Relaxed point defects in ZnMg2O3 (P4/mmm)

Each is one defect in a periodic cell, named by the atoms that it adds and removes. Nearby atoms may have rearranged, and its site needn't be the most stable one. Unless it was free, the lattice is the bulk crystal's, which may come from another functional.

One interstitial H atom (HMg40O60Zn20, charge +1), loosely relaxed in r2SCAN:
121
Lattice="-4.2283 -8.4566 0 -8.4566 4.2283 0 -4.2283 0 -12.683" pbc="T T T"
Zn -12.714 -4.197 -12.681
Zn -8.47 -4.149 -12.681
Zn -14.737 -2.13 -12.68
Zn -12.689 -0.041 -12.682
H -9.084 -7.001 -12.619
O -10.561 -6.321 -10.561
Mg -14.794 -4.231 -10.554
O -12.682 -4.232 -10.586
Mg -10.563 -4.216 -10.555
O -8.448 -4.226 -10.588
Mg -6.336 -4.233 -10.564
Mg -8.447 -2.101 -10.554
O -6.332 -2.104 -10.56
O -12.685 -0.017 -10.57
Mg -10.568 -0.007 -10.56
O -8.439 0.011 -10.597
Mg -6.321 0.022 -10.576
O -4.212 0.004 -10.612
Mg -8.438 -6.324 -10.498
O -14.8 -2.118 -10.537
Mg -12.675 -2.118 -10.549
O -10.559 -2.113 -10.539
Mg -12.684 2.081 -10.535
O -10.581 2.109 -10.54
Mg -8.475 2.116 -10.539
O -14.799 -4.229 -8.454
O -10.562 -4.228 -8.453
O -6.34 -4.227 -8.455
O -8.444 -2.109 -8.456
O -4.225 -2.111 -8.452
O -10.561 0 -8.453
O -6.329 0.006 -8.465
O -8.452 2.115 -8.454
Mg -10.569 -6.339 -8.437
O -8.452 -6.345 -8.447
Mg -6.331 -6.343 -8.431
Zn -12.681 -4.224 -8.447
Zn -8.447 -4.22 -8.443
O -12.678 -2.117 -8.449
Mg -10.562 -2.112 -8.441
Mg -6.335 -2.11 -8.444
Zn -12.681 -0.005 -8.447
Zn -8.447 0 -8.45
Zn -4.22 -0.005 -8.445
Mg -10.569 2.112 -8.44
O -10.565 -6.342 -6.341
Mg -8.451 -6.342 -6.342
O -6.337 -6.341 -6.338
Mg -14.794 -4.227 -6.341
O -12.681 -4.229 -6.342
Mg -10.566 -4.228 -6.341
O -8.451 -4.227 -6.341
Mg -6.335 -4.226 -6.343
Mg -12.679 -2.115 -6.339
O -10.565 -2.114 -6.344
Mg -8.45 -2.111 -6.342
O -6.336 -2.111 -6.343
Mg -4.223 -2.112 -6.342
O -12.679 0.001 -6.344
Mg -10.566 0.001 -6.342
O -8.45 0.001 -6.341
Mg -6.334 0.002 -6.343
O -4.221 0.001 -6.338
O -10.566 2.115 -6.343
Mg -8.452 2.114 -6.343
O -8.452 -6.341 -4.232
Mg -6.341 -6.339 -4.242
Zn -12.678 -4.236 -4.235
O -10.57 -4.23 -4.23
Zn -8.453 -4.225 -4.238
O -6.334 -4.227 -4.232
Zn -4.221 -4.223 -4.238
O -12.682 -2.118 -4.232
Mg -10.563 -2.115 -4.249
O -8.451 -2.117 -4.233
Mg -6.334 -2.112 -4.245
O -4.218 -2.112 -4.227
O -10.571 0 -4.227
Zn -8.455 -0.005 -4.237
O -6.334 -0.001 -4.23
Zn -4.218 -0.001 -4.234
O -2.102 0.004 -4.221
Mg -10.567 2.116 -4.242
O -8.457 2.113 -4.233
Mg -6.342 2.11 -4.248
Mg -4.214 -6.331 -2.172
Mg -8.454 2.076 -2.152
Mg -8.479 -6.341 -2.149
O -6.336 -6.322 -2.122
O -12.671 -4.229 -2.075
Mg -10.566 -4.231 -2.131
O -8.455 -4.232 -2.096
Mg -6.336 -4.212 -2.132
O -4.223 -4.228 -2.092
O -10.572 -2.12 -2.141
Mg -8.448 -2.119 -2.134
O -6.331 -2.112 -2.147
Mg -4.219 -2.103 -2.128
O -2.104 -2.107 -2.127
Mg -10.57 -0.008 -2.117
O -8.459 -0.018 -2.111
Mg -6.34 -0.007 -2.123
O -4.211 0.01 -2.088
Mg -2.096 0.018 -2.111
O -6.352 2.109 -2.148
O -4.194 -6.299 -0.002
Zn -6.575 -6.237 -0.014
O -2.146 -4.269 0.001
O -10.58 -4.231 -0.001
O -6.337 -4.218 -0.001
O -8.443 -2.119 0
Zn -6.34 -2.104 -0.001
O -4.2 -2.081 0
Zn -2.118 -2.136 -0.003
O -6.343 -0.019 -0.001
Zn -4.23 -0.005 -0.002
O -2.005 0.115 -0.001
O -8.468 2.016 -0.001
Zn -6.336 2.058 -0.001
O -4.3 2.118 -0.002
Zn -8.363 3.967 -0.009

One interstitial H atom (HMg40O60Zn20, charge -1), loosely relaxed in r2SCAN:
121
Lattice="-4.2283 -8.4566 0 -8.4566 4.2283 0 -4.2283 0 -12.683" pbc="T T T"
Zn -10.55 -6.388 -12.672
Zn -16.877 -4.234 -12.672
Zn -8.449 -4.164 -12.678
O -8.57 -2.197 -12.681
Zn -14.724 -2.08 -12.677
Zn -6.348 -2.146 -12.679
Zn -8.56 -0.029 -12.678
O -8.172 -6.043 -12.565
O -6.662 -0.261 -12.568
O -10.564 -6.359 -10.554
Mg -8.418 -6.31 -10.568
Mg -14.788 -4.218 -10.562
O -12.685 -4.236 -10.575
Mg -10.567 -4.236 -10.567
Mg -6.334 -4.225 -10.553
Mg -8.465 -2.111 -10.55
O -12.67 0.005 -10.564
Mg -6.378 -0.032 -10.57
O -4.228 0.013 -10.594
Mg -12.689 2.117 -10.562
Mg -8.462 2.102 -10.567
O -8.457 -4.194 -10.5
O -14.75 -2.112 -10.48
Mg -12.678 -2.115 -10.548
O -10.59 -2.121 -10.519
O -6.34 -2.14 -10.475
Mg -10.585 -0.002 -10.543
O -8.513 -0.002 -10.51
O -10.573 2.121 -10.529
Mg -10.566 -6.349 -8.457
Zn -12.683 -4.23 -8.459
Zn -8.449 -4.225 -8.451
Zn -8.463 -0.005 -8.45
O -6.337 0.003 -8.451
Zn -4.231 0.003 -8.466
O -8.452 -6.352 -8.449
Mg -6.331 -6.343 -8.433
O -14.797 -4.232 -8.444
O -10.581 -4.239 -8.447
O -6.321 -4.233 -8.427
O -12.674 -2.122 -8.428
Mg -10.572 -2.118 -8.437
O -8.464 -2.111 -8.428
Mg -6.341 -2.117 -8.435
O -4.221 -2.103 -8.445
Zn -12.686 0.001 -8.446
O -10.591 0.002 -8.432
Mg -10.572 2.116 -8.445
O -8.455 2.118 -8.449
Mg -8.455 -6.348 -6.35
Mg -10.565 -4.234 -6.35
O -8.451 -4.232 -6.365
O -8.456 -0.002 -6.361
Mg -6.338 -0.002 -6.35
O -4.228 -0.002 -6.353
Mg -8.453 2.109 -6.351
O -6.34 2.108 -6.359
O -6.338 -6.347 -6.346
O -12.684 -4.232 -6.341
Mg -6.338 -4.229 -6.343
O -4.227 -4.226 -6.338
Mg -12.68 -2.113 -6.332
O -10.569 -2.117 -6.344
Mg -8.457 -2.115 -6.345
O -6.34 -2.112 -6.349
Mg -4.226 -2.113 -6.344
Mg -10.574 0 -6.339
Mg -2.117 -0.004 -6.339
O -10.569 2.113 -6.348
O -8.467 -6.344 -4.266
Zn -12.686 -4.229 -4.255
O -10.536 -4.233 -4.272
O -6.357 -4.218 -4.262
O -8.453 -2.108 -4.254
Mg -6.34 -2.118 -4.251
O -4.231 -2.117 -4.251
O -6.343 -0.008 -4.256
O -8.447 2.084 -4.272
Mg -6.338 2.109 -4.258
Mg -6.342 -6.35 -4.25
Zn -8.453 -4.233 -4.241
Zn -4.23 -4.235 -4.223
O -12.682 -2.105 -4.242
Mg -10.576 -2.117 -4.241
O -10.564 -0.001 -4.248
Zn -8.46 0 -4.242
Zn -4.217 -0.002 -4.23
O -2.124 -0.006 -4.246
Mg -10.567 2.119 -4.241
O -12.608 -4.292 -2.257
O -6.396 -6.301 -2.235
O -10.552 -2.107 -2.17
O -6.356 -2.118 -2.169
O -2.109 -2.117 -2.179
O -6.326 2.102 -2.171
Mg -8.454 -6.352 -2.138
Mg -10.56 -4.228 -2.15
O -8.466 -4.223 -2.12
Mg -6.346 -4.239 -2.133
O -4.229 -4.224 -2.146
Mg -8.457 -2.116 -2.14
Mg -4.229 -2.117 -2.127
Mg -10.569 0.005 -2.125
O -8.441 0.001 -2.121
Mg -6.341 -0.003 -2.146
O -4.248 -0.012 -2.137
Mg -8.447 2.115 -2.149
Mg -4.234 -6.363 -2.043
Mg -2.095 0.008 -2.044
H -5.244 -7.437 -0.655
O -6.382 -4.279 -0.002
O -10.568 -4.225 -0.008
Zn -8.457 -4.249 -0.012
O -8.448 -2.113 -0.001
Zn -6.373 -2.147 -0.009
Zn -8.435 0.031 -0.006
O -6.36 -0.001 0
O -10.463 0.095 0.001
Zn -6.332 2.125 -0.014
O -4.235 2.11 -0.002
O -8.411 2.16 -0.01

One interstitial H atom (HMg40O60Zn20, atomic moments summing to 0.9 μB), loosely relaxed in r2SCAN:
121
Lattice="-4.2283 -8.4566 0 -8.4566 4.2283 0 -4.2283 0 -12.683" pbc="T T T"
Zn -10.641 -6.278 -12.659
Zn -12.592 4.147 -12.67
O -8.287 -6.17 -12.641
O -6.514 -0.167 -12.642
O -10.568 -6.348 -10.558
Mg -8.438 -6.33 -10.57
Mg -14.785 -4.225 -10.557
O -12.682 -4.233 -10.578
Mg -10.568 -4.219 -10.556
O -8.455 -4.215 -10.55
Mg -6.336 -4.23 -10.556
Mg -12.679 -2.114 -10.556
Mg -8.459 -2.114 -10.555
O -12.677 -0.002 -10.573
Mg -10.576 -0.005 -10.553
O -8.479 -0.002 -10.557
Mg -6.356 -0.017 -10.571
O -4.228 0.003 -10.607
Mg -12.686 2.102 -10.556
Mg -8.467 2.108 -10.556
O -14.775 -2.115 -10.516
O -10.577 -2.115 -10.53
O -6.34 -2.129 -10.515
O -10.572 2.115 -10.538
Mg -10.568 -6.346 -8.45
O -8.456 -6.35 -8.456
O -14.801 -4.23 -8.452
Zn -12.684 -4.227 -8.453
O -10.574 -4.235 -8.45
Zn -8.453 -4.228 -8.454
O -4.225 -2.108 -8.451
Zn -12.686 -0.003 -8.45
Zn -8.459 -0.004 -8.454
O -6.337 0.001 -8.458
Zn -4.229 0.001 -8.461
O -8.455 2.115 -8.453
Mg -6.338 -6.343 -8.439
O -6.335 -4.232 -8.441
O -12.68 -2.119 -8.443
Mg -10.571 -2.116 -8.441
O -8.459 -2.113 -8.442
Mg -6.342 -2.117 -8.443
O -10.579 0 -8.442
Mg -10.572 2.114 -8.445
O -8.455 -4.231 -6.353
O -8.455 0 -6.354
O -6.342 2.112 -6.351
Mg -8.457 -6.346 -6.347
O -6.342 -6.345 -6.343
O -12.685 -4.23 -6.344
Mg -10.569 -4.232 -6.346
Mg -6.34 -4.23 -6.344
Mg -12.683 -2.116 -6.338
O -10.57 -2.117 -6.346
Mg -8.456 -2.115 -6.345
O -6.342 -2.113 -6.348
Mg -4.228 -2.114 -6.346
O -12.684 -0.001 -6.342
Mg -10.571 -0.001 -6.342
Mg -6.34 0 -6.349
O -4.227 -0.001 -6.347
O -10.57 2.114 -6.348
Mg -8.455 2.113 -6.348
Mg -10.571 4.226 -6.342
Mg -6.339 2.11 -4.251
O -8.458 -6.343 -4.248
Mg -6.341 -6.346 -4.244
Zn -12.683 -4.231 -4.235
O -10.563 -4.232 -4.247
Zn -8.455 -4.23 -4.239
O -6.347 -4.227 -4.248
Zn -4.226 -4.229 -4.233
O -12.683 -2.116 -4.235
Mg -10.57 -2.116 -4.246
O -8.453 -2.114 -4.246
Mg -6.34 -2.116 -4.25
O -4.228 -2.115 -4.246
O -10.566 -0.002 -4.244
Zn -8.459 0 -4.241
O -6.345 -0.004 -4.247
Zn -4.225 -0.004 -4.236
O -2.113 -0.003 -4.236
Mg -10.568 2.113 -4.248
O -8.45 2.108 -4.249
O -6.367 -6.321 -2.173
O -10.56 -2.112 -2.165
O -6.35 -2.113 -2.161
O -2.114 -2.12 -2.17
O -6.34 2.111 -2.16
Mg -8.464 -6.348 -2.138
Mg -4.224 -6.338 -2.105
O -12.655 -4.254 -2.143
Mg -10.555 -4.227 -2.139
O -8.454 -4.23 -2.113
Mg -6.34 -4.222 -2.135
O -4.226 -4.223 -2.128
Mg -8.455 -2.117 -2.136
Mg -4.232 -2.117 -2.131
Mg -10.566 0.001 -2.13
O -8.447 -0.005 -2.116
Mg -6.341 -0.002 -2.138
O -4.237 -0.006 -2.124
Mg -2.117 -0.004 -2.105
Mg -8.455 2.101 -2.139
H -5.281 -7.406 -0.481
O -10.555 -4.233 -0.006
Zn -8.464 -4.221 -0.006
O -6.36 -4.232 -0.002
Zn -4.218 -4.183 0.001
Zn -2.119 -2.153 -0.005
Zn -10.519 -2.094 -0.004
O -8.449 -2.112 -0.004
Zn -6.351 -2.122 -0.007
O -4.272 -2.15 -0.001
O -10.526 0.036 -0.002
Zn -8.447 0.004 -0.005
O -6.346 -0.006 -0.003
Zn -4.28 -0.023 -0.004
O -8.43 2.112 -0.005
Zn -6.325 2.097 -0.011
O -4.236 2.112 -0.003
